Relaxed structures from a DFT study of CN adsorbed on Co/Si-terminated CoSi(100)

They can include metastable forms and reference structures, such as a clean host or a free molecule. Learned potentials proposed many of the starting structures, and made any amorphous part.

A slab (CCo48NSi48), relaxed in rev-vdW-DF2 with the first 48 atoms held:
98
Lattice="12.4992 0 0 -3.1248 9.3744 0 0 0 22.5" pbc="T T F"
Co 0 2.219 6
Co 6.25 2.219 6
Co 3.125 5.344 6
Co 9.374 5.344 6
Co 0 8.469 6
Co 6.25 8.469 6
Si 0.983 0 6.055
Si 7.232 0 6.055
Si 4.107 3.125 6.055
Si 10.357 3.125 6.055
Si 0.983 6.25 6.055
Si 7.232 6.25 6.055
Si 4.687 0.58 6.874
Si 10.937 0.58 6.874
Co 2.468 1.562 6.929
Co 8.718 1.562 6.929
Si 1.562 3.704 6.874
Si 7.812 3.704 6.874
Co -0.657 4.687 6.929
Co 5.593 4.687 6.929
Si -1.562 6.829 6.874
Si 4.687 6.829 6.874
Co 2.468 7.812 6.929
Co 8.718 7.812 6.929
Co 4.687 2.468 8.21
Co 10.937 2.468 8.21
Co 1.562 5.593 8.21
Co 7.812 5.593 8.21
Co -1.562 8.718 8.21
Co 4.687 8.718 8.21
Si 0.58 1.562 8.264
Si 6.829 1.562 8.264
Si 3.704 4.687 8.264
Si 9.954 4.687 8.264
Si 0.58 7.812 8.264
Si 6.829 7.812 8.264
Co 5.344 0 9.139
Co 11.594 0 9.139
Si 3.125 0.983 9.084
Si 9.374 0.983 9.084
Co 2.219 3.125 9.139
Co 8.469 3.125 9.139
Si 0 4.107 9.084
Si 6.25 4.107 9.084
Co -0.906 6.25 9.139
Co 5.344 6.25 9.139
Si 3.125 7.232 9.084
Si 9.374 7.232 9.084
Co 0.009 2.214 10.422
Co 6.259 2.216 10.422
Co 3.135 5.342 10.427
Co 9.391 5.34 10.42
Co 0.016 8.466 10.426
Co 6.266 8.479 10.433
Si 7.237 0.005 10.498
Si 4.107 3.125 10.493
Si 10.35 3.117 10.507
Si 0.983 6.248 10.495
Si 7.236 6.246 10.482
Si -2.139 9.373 10.491
Si 4.695 0.575 11.301
Si 10.957 0.563 11.298
Co 2.485 1.536 11.31
Si 1.564 3.693 11.302
Si 7.821 3.7 11.303
Co -0.645 4.654 11.315
Co 5.601 4.673 11.302
Si -1.549 6.812 11.301
Si 4.693 6.825 11.304
Co 2.489 7.789 11.309
Co 8.74 7.774 11.304
Co 8.729 1.545 11.372
Co 4.734 2.503 12.616
Co 10.953 2.451 12.617
Co 1.605 5.61 12.612
Co 7.853 5.616 12.595
Co -1.505 8.733 12.604
Co 4.746 8.739 12.615
Si 0.601 1.546 12.843
Si 6.85 1.556 12.812
Si 3.729 4.674 12.844
Si 0.617 7.793 12.846
Si 6.864 7.785 12.837
Si 9.974 4.653 12.863
Co 2.208 3.07 13.405
Co -0.907 6.189 13.403
Co 5.33 6.205 13.423
Co 2.216 9.33 13.401
Co 8.505 9.292 13.385
Si 3.228 0.946 13.464
Co 8.41 3.117 13.512
Si 0.084 4.054 13.467
Si 6.321 4.101 13.466
Si 3.218 7.207 13.468
Si 9.486 7.169 13.453
Si 9.518 0.83 13.589
C 8.702 2.143 15.024
N 9.101 1.097 15.493

A slab (CCo48NSi48), relaxed in rev-vdW-DF2 with the first 48 atoms held:
98
Lattice="12.4992 0 0 -3.1248 9.3744 0 0 0 22.5" pbc="T T F"
Co 0 2.219 6
Co 6.25 2.219 6
Co 3.125 5.344 6
Co 9.374 5.344 6
Co 0 8.469 6
Co 6.25 8.469 6
Si 0.983 0 6.055
Si 7.232 0 6.055
Si 4.107 3.125 6.055
Si 10.357 3.125 6.055
Si 0.983 6.25 6.055
Si 7.232 6.25 6.055
Si 4.687 0.58 6.874
Si 10.937 0.58 6.874
Co 2.468 1.562 6.929
Co 8.718 1.562 6.929
Si 1.562 3.704 6.874
Si 7.812 3.704 6.874
Co -0.657 4.687 6.929
Co 5.593 4.687 6.929
Si -1.562 6.829 6.874
Si 4.687 6.829 6.874
Co 2.468 7.812 6.929
Co 8.718 7.812 6.929
Co 4.687 2.468 8.21
Co 10.937 2.468 8.21
Co 1.562 5.593 8.21
Co 7.812 5.593 8.21
Co -1.562 8.718 8.21
Co 4.687 8.718 8.21
Si 0.58 1.562 8.264
Si 6.829 1.562 8.264
Si 3.704 4.687 8.264
Si 9.954 4.687 8.264
Si 0.58 7.812 8.264
Si 6.829 7.812 8.264
Co 5.344 0 9.139
Co 11.594 0 9.139
Si 3.125 0.983 9.084
Si 9.374 0.983 9.084
Co 2.219 3.125 9.139
Co 8.469 3.125 9.139
Si 0 4.107 9.084
Si 6.25 4.107 9.084
Co -0.906 6.25 9.139
Co 5.344 6.25 9.139
Si 3.125 7.232 9.084
Si 9.374 7.232 9.084
Co 0.019 2.221 10.421
Co 6.262 2.22 10.425
Co 3.132 5.347 10.421
Co 9.395 5.346 10.424
Co 0.005 8.462 10.43
Co 6.252 8.465 10.408
Si 7.227 0.004 10.473
Si 4.104 3.131 10.497
Si 10.363 3.137 10.491
Si 0.984 6.249 10.5
Si 7.237 6.237 10.507
Si -2.147 9.364 10.512
Si 4.689 0.563 11.304
Si 10.952 0.598 11.265
Co 2.481 1.531 11.315
Co 8.738 1.54 11.287
Si 1.581 3.697 11.303
Si 7.82 3.689 11.298
Co -0.622 4.664 11.308
Co 5.597 4.671 11.322
Si -1.554 6.816 11.313
Si 4.693 6.806 11.317
Co 2.482 7.781 11.322
Co 8.732 7.767 11.355
Co 4.727 2.479 12.606
Co 10.996 2.505 12.604
Co 7.915 5.548 12.62
Co 1.639 5.617 12.622
Co -1.517 8.729 12.642
Co 4.692 8.748 12.573
Si 6.801 7.938 12.688
Si 6.858 1.527 12.829
Si 0.611 7.79 12.846
Si 0.63 1.565 12.883
Si 10.029 4.644 12.854
Si 3.781 4.707 12.902
Co 11.581 0.002 13.337
Co 8.459 3.049 13.395
Co 2.241 3.089 13.393
Co -0.905 6.195 13.415
Co 2.213 9.312 13.417
Si 3.217 0.943 13.474
Si 9.47 0.964 13.456
Si 6.323 4.001 13.459
Si 0.121 4.076 13.47
Co 5.477 6.246 13.507
Si 3.255 7.199 13.504
Si 9.48 7.199 13.584
C 6.979 6.36 14.513
N 8.194 6.44 14.724

A slab (CCo48NSi48), relaxed in rev-vdW-DF2 with the first 48 atoms held:
98
Lattice="12.4992 0 0 -3.1248 9.3744 0 0 0 22.5" pbc="T T F"
Co 0 2.219 6
Co 6.25 2.219 6
Co 3.125 5.344 6
Co 9.374 5.344 6
Co 0 8.469 6
Co 6.25 8.469 6
Si 0.983 0 6.055
Si 7.232 0 6.055
Si 4.107 3.125 6.055
Si 10.357 3.125 6.055
Si 0.983 6.25 6.055
Si 7.232 6.25 6.055
Si 4.687 0.58 6.874
Si 10.937 0.58 6.874
Co 2.468 1.562 6.929
Co 8.718 1.562 6.929
Si 1.562 3.704 6.874
Si 7.812 3.704 6.874
Co -0.657 4.687 6.929
Co 5.593 4.687 6.929
Si -1.562 6.829 6.874
Si 4.687 6.829 6.874
Co 2.468 7.812 6.929
Co 8.718 7.812 6.929
Co 4.687 2.468 8.21
Co 10.937 2.468 8.21
Co 1.562 5.593 8.21
Co 7.812 5.593 8.21
Co -1.562 8.718 8.21
Co 4.687 8.718 8.21
Si 0.58 1.562 8.264
Si 6.829 1.562 8.264
Si 3.704 4.687 8.264
Si 9.954 4.687 8.264
Si 0.58 7.812 8.264
Si 6.829 7.812 8.264
Co 5.344 0 9.139
Co 11.594 0 9.139
Si 3.125 0.983 9.084
Si 9.374 0.983 9.084
Co 2.219 3.125 9.139
Co 8.469 3.125 9.139
Si 0 4.107 9.084
Si 6.25 4.107 9.084
Co -0.906 6.25 9.139
Co 5.344 6.25 9.139
Si 3.125 7.232 9.084
Si 9.374 7.232 9.084
Co 0.01 2.209 10.427
Co 6.26 2.219 10.429
Co 3.138 5.338 10.427
Co 9.392 5.354 10.431
Co 0.017 8.465 10.418
Co 6.262 8.466 10.425
Si 7.233 0.002 10.492
Si 4.107 3.123 10.495
Si 10.358 3.121 10.484
Si 0.986 6.246 10.492
Si 7.24 6.252 10.493
Si -2.146 9.365 10.493
Si 4.694 0.569 11.303
Si 10.947 0.568 11.329
Co 2.482 1.527 11.31
Co 8.726 1.549 11.304
Si 1.571 3.687 11.301
Si 7.818 3.703 11.305
Co -0.638 4.651 11.303
Co 5.612 4.666 11.311
Si -1.536 6.816 11.292
Si 4.689 6.821 11.299
Co 2.489 7.785 11.309
Co 8.738 7.795 11.371
Co 4.725 2.487 12.615
Co 10.97 2.504 12.604
Co 1.612 5.606 12.606
Co 7.864 5.615 12.617
Co -1.523 8.716 12.598
Co 4.738 8.754 12.615
Si 0.58 1.523 12.812
Si 6.854 1.556 12.847
Si 3.732 4.662 12.846
Si 0.61 7.797 12.843
Si 6.837 7.791 12.759
Si 9.986 4.672 12.855
Co 2.2 3.053 13.407
Co 8.45 3.089 13.421
Co -0.879 6.184 13.388
Co 5.331 6.204 13.405
Co 2.214 9.321 13.406
Si 3.213 0.923 13.462
Si 9.437 0.99 13.467
Si 0.097 4.054 13.458
Si 6.338 4.081 13.469
Si 9.511 7.118 13.547
Si 3.225 7.196 13.467
Co 8.408 9.356 13.527
C 8.856 8.024 15.056
N 8.418 8.969 15.648

A slab (CCo48NSi48), relaxed in rev-vdW-DF2 with the first 48 atoms held:
98
Lattice="12.4992 0 0 -3.1248 9.3744 0 0 0 22.5" pbc="T T F"
Co 0 2.219 6
Co 6.25 2.219 6
Co 3.125 5.344 6
Co 9.374 5.344 6
Co 0 8.469 6
Co 6.25 8.469 6
Si 0.983 0 6.055
Si 7.232 0 6.055
Si 4.107 3.125 6.055
Si 10.357 3.125 6.055
Si 0.983 6.25 6.055
Si 7.232 6.25 6.055
Si 4.687 0.58 6.874
Si 10.937 0.58 6.874
Co 2.468 1.562 6.929
Co 8.718 1.562 6.929
Si 1.562 3.704 6.874
Si 7.812 3.704 6.874
Co -0.657 4.687 6.929
Co 5.593 4.687 6.929
Si -1.562 6.829 6.874
Si 4.687 6.829 6.874
Co 2.468 7.812 6.929
Co 8.718 7.812 6.929
Co 4.687 2.468 8.21
Co 10.937 2.468 8.21
Co 1.562 5.593 8.21
Co 7.812 5.593 8.21
Co -1.562 8.718 8.21
Co 4.687 8.718 8.21
Si 0.58 1.562 8.264
Si 6.829 1.562 8.264
Si 3.704 4.687 8.264
Si 9.954 4.687 8.264
Si 0.58 7.812 8.264
Si 6.829 7.812 8.264
Co 5.344 0 9.139
Co 11.594 0 9.139
Si 3.125 0.983 9.084
Si 9.374 0.983 9.084
Co 2.219 3.125 9.139
Co 8.469 3.125 9.139
Si 0 4.107 9.084
Si 6.25 4.107 9.084
Co -0.906 6.25 9.139
Co 5.344 6.25 9.139
Si 3.125 7.232 9.084
Si 9.374 7.232 9.084
Co 0.011 2.213 10.423
Co 6.26 2.217 10.429
Co 3.135 5.342 10.425
Co 9.387 5.345 10.424
Co 0.017 8.467 10.426
Co 6.262 8.472 10.42
Si 0.982 0.002 10.489
Si 7.234 0.002 10.499
Si 4.105 3.125 10.492
Si 10.358 3.113 10.492
Si 0.986 6.249 10.495
Si 7.235 6.254 10.492
Si 4.693 0.572 11.306
Si 10.944 0.551 11.334
Co 2.482 1.535 11.31
Co 8.721 1.543 11.318
Si 1.565 3.691 11.303
Si 7.813 3.707 11.293
Co -0.641 4.653 11.304
Co 5.604 4.669 11.303
Si -1.548 6.812 11.302
Si 4.692 6.829 11.3
Co 2.496 7.791 11.312
Co 8.738 7.793 11.328
Co 10.946 2.44 12.598
Co 4.724 2.495 12.611
Co 1.606 5.609 12.611
Co 7.863 5.62 12.61
Co -1.505 8.73 12.595
Co 4.756 8.76 12.628
Si 3.73 4.673 12.848
Si 9.999 4.656 12.848
Si 0.617 7.792 12.839
Si 6.861 7.798 12.816
Si 0.6 1.522 12.86
Si 6.842 1.562 12.856
Co 2.202 3.07 13.405
Co 8.439 3.117 13.394
Co -0.891 6.182 13.399
Co 5.335 6.209 13.399
Co 2.209 9.325 13.412
Si 3.215 0.945 13.469
Si 0.08 4.038 13.46
Si 6.33 4.089 13.457
Si 9.511 7.149 13.489
Si 3.228 7.203 13.468
Co 8.544 9.213 13.501
Si 9.334 1.009 13.599
C 10.74 0.243 14.98
N 9.721 0.682 15.479
